Relaxed structures from a DFT study of a free-standing (111) film of 5 cation layers cut from polar orthorhombic (Pca21) Hf0.5Zr0.5O2; polar axis c, Hf and Zr in alternate planes, at +1.5% biaxial strain, bare

They can include metastable forms, forms that only their symmetry keeps from distorting, and reference structures, such as a clean host or a free molecule. Many lattices were held, and may come from another functional. Learned potentials proposed many of the starting structures, and made any amorphous part.

A bulk crystal (2 Hf, 8 O and 2 Zr atoms), relaxed in r2SCAN+rVV10 with the lattice of the film's plane held:
12
Lattice="7.249 0 0 3.5946 6.4505 0 3.6126 2.0416 2.9119" pbc="T T T"
O 4.791 2.717 0.484
O 1.667 2.125 0.568
O 7.367 5.307 0.895
Zr 3.566 1.119 1.335
Zr 5.478 4.4 1.396
Hf 8.994 4.061 1.492
O 10.699 5.207 1.54
Hf 10.927 7.358 1.606
O 7.121 2.959 2.133
O 5.535 6.518 2.23
O 8.913 7.247 2.325
O 10.238 2.744 2.621

A film (10 Hf, 40 O and 10 Zr atoms), relaxed in r2SCAN+rVV10:
60
Lattice="7.249 0 0 3.5946 6.4505 0 0 0 27.6" pbc="T T F"
O 0.989 0 6.986
O 3.571 2.302 7.066
O 8.814 5.839 7.094
O 6.973 2.598 7.54
Zr 1.799 1.601 7.837
Hf 5.187 1.386 7.879
Zr 3.463 5.109 8.035
Hf 7.344 4.636 8.105
O 3.413 0.221 8.644
O 9.127 3.719 8.615
O 5.306 4.448 8.633
O 6.57 0.253 9.103
O 4.736 2.08 9.762
O 1.592 1.488 9.899
O 7.339 4.599 10.17
O 3.433 4.6 10.582
Zr 3.542 0.487 10.743
Zr 5.43 3.75 10.725
Hf 8.983 3.403 10.834
Hf 7.306 0.323 11.022
O 7.082 2.338 11.512
O 5.493 5.861 11.508
O 5.305 0.108 11.607
O 3.037 2.167 11.887
O 8.449 4.12 12.693
O 5.217 3.589 12.789
O 7.335 0.209 13.131
O 3.445 0.17 13.643
Zr 7.153 2.566 13.689
Zr 9.045 5.805 13.693
Hf 5.332 5.482 13.77
Hf 3.678 2.351 13.862
O 5.498 1.485 14.393
O 3.448 4.363 14.425
O 1.687 2.124 14.464
O 6.655 4.223 14.822
O 4.786 6.128 15.638
O 8.877 5.629 15.739
O 3.716 2.302 16.013
Zr 1.848 1.387 16.546
O 7.073 2.21 16.483
Zr 3.52 4.579 16.58
Hf 5.343 1.115 16.705
Hf 7.306 4.429 16.817
O 9.113 3.508 17.325
O 7.066 6.441 17.301
O 5.32 4.16 17.431
O 10.249 6.25 17.741
O 1.572 1.207 18.543
O 4.816 1.785 18.545
O 7.344 4.379 18.958
O 3.401 4.222 19.426
Hf 1.678 2.979 19.513
Zr 5.448 3.563 19.456
Zr 3.538 0.256 19.583
Hf 7.162 0.01 19.678
O 7.05 2.145 20.184
O 5.366 5.6 20.211
O 8.907 6.215 20.379
O 2.918 1.839 20.614

A film (10 Hf, 40 O and 10 Zr atoms), relaxed in r2SCAN+rVV10:
60
Lattice="7.249 0 0 3.5946 6.4505 0 0 0 27.8" pbc="T T F"
O 8.956 5.274 7.013
O 4.757 6.338 7.198
O 3.6 2.48 7.258
O 7.193 2.548 7.629
Zr 1.882 1.568 7.977
Zr 3.414 5.059 8.006
Hf 5.264 1.883 8.234
Hf 7.474 4.581 8.232
O 5.38 4.052 8.646
O 3.632 0.245 8.677
O 9.171 3.668 8.947
O 6.47 0.238 9.14
O 1.629 1.363 10.009
O 4.683 2.118 10.105
O 7.334 4.66 10.325
Zr 3.572 0.42 10.831
O 3.478 4.61 10.81
Hf 9.004 3.343 11.028
Zr 5.476 3.819 10.958
Hf 7.282 0.274 11.115
O 7.112 2.33 11.605
O 5.515 5.858 11.687
O 5.306 0.106 11.773
O 2.974 2.093 12.079
O 8.419 4.118 12.855
O 5.236 3.545 12.96
O 7.349 0.208 13.253
Zr 7.164 2.534 13.829
O 3.451 0.143 13.873
Hf 5.335 5.47 13.949
Zr 9.068 5.791 13.855
Hf 3.677 2.305 14.027
O 5.517 1.455 14.561
O 1.681 2.121 14.648
O 3.451 4.341 14.559
O 6.631 4.173 14.994
O 4.758 6.118 15.794
O 8.882 5.588 15.898
O 3.724 2.285 16.172
Zr 1.853 1.364 16.72
O 7.069 2.184 16.688
Zr 3.516 4.546 16.727
Hf 5.344 1.082 16.874
Hf 7.304 4.391 16.981
O 7.06 6.413 17.449
O 9.121 3.476 17.496
O 5.31 4.15 17.6
O 10.237 6.208 17.911
O 1.57 1.172 18.711
O 4.799 1.761 18.704
O 7.344 4.354 19.12
Zr 5.445 3.538 19.621
O 3.394 4.192 19.626
Zr 3.533 0.227 19.748
Hf 1.673 2.947 19.684
Hf 10.751 6.423 19.844
O 7.042 2.119 20.344
O 5.366 5.568 20.375
O 8.901 6.195 20.545
O 2.903 1.799 20.787

A film (10 Hf, 40 O and 10 Zr atoms), relaxed in r2SCAN+rVV10:
60
Lattice="7.249 0 0 3.5946 6.4505 0 0 0 27.8" pbc="T T F"
O 4.561 6.202 7.001
O 3.947 2.801 7.268
O 8.822 5.753 7.347
O 6.894 2.581 7.678
Zr 3.538 4.703 7.976
Hf 5.109 1.367 8.063
Zr 1.242 1.308 8.188
Hf 7.354 4.63 8.301
O 3.352 0.284 8.728
O 9.061 3.545 8.784
O 5.332 4.536 8.942
O 6.852 0.326 9.113
O 4.783 2.03 9.937
O 1.608 1.414 10.207
O 7.389 4.645 10.356
O 3.4 4.574 10.787
Zr 3.524 0.466 10.902
Zr 5.451 3.733 10.936
Hf 8.987 3.372 11.024
Hf 7.293 0.248 11.179
O 7.053 2.327 11.665
O 5.499 5.808 11.712
O 5.303 0.087 11.751
O 3.081 2.154 12.068
O 8.438 4.097 12.875
O 5.221 3.569 12.994
O 7.335 0.195 13.295
O 3.452 0.15 13.827
Zr 7.15 2.544 13.856
Zr 9.046 5.788 13.87
Hf 3.682 2.331 14.048
Hf 5.334 5.466 13.958
O 5.503 1.461 14.576
O 1.685 2.103 14.641
O 3.443 4.348 14.601
O 6.655 4.2 15.006
O 4.779 6.115 15.82
O 8.877 5.61 15.915
O 3.718 2.288 16.195
Zr 1.847 1.374 16.729
O 7.072 2.193 16.677
Zr 3.518 4.562 16.756
Hf 5.343 1.096 16.889
Hf 7.305 4.41 16.999
O 9.115 3.492 17.508
O 7.065 6.424 17.479
O 5.316 4.148 17.615
O 10.242 6.228 17.925
O 1.57 1.189 18.724
O 4.811 1.77 18.726
O 7.343 4.363 19.14
Zr 5.447 3.548 19.64
O 3.397 4.205 19.623
Hf 1.676 2.961 19.697
Zr 3.536 0.24 19.764
Hf 10.754 6.441 19.861
O 7.048 2.129 20.365
O 5.365 5.584 20.391
O 8.904 6.201 20.561
O 2.911 1.818 20.799
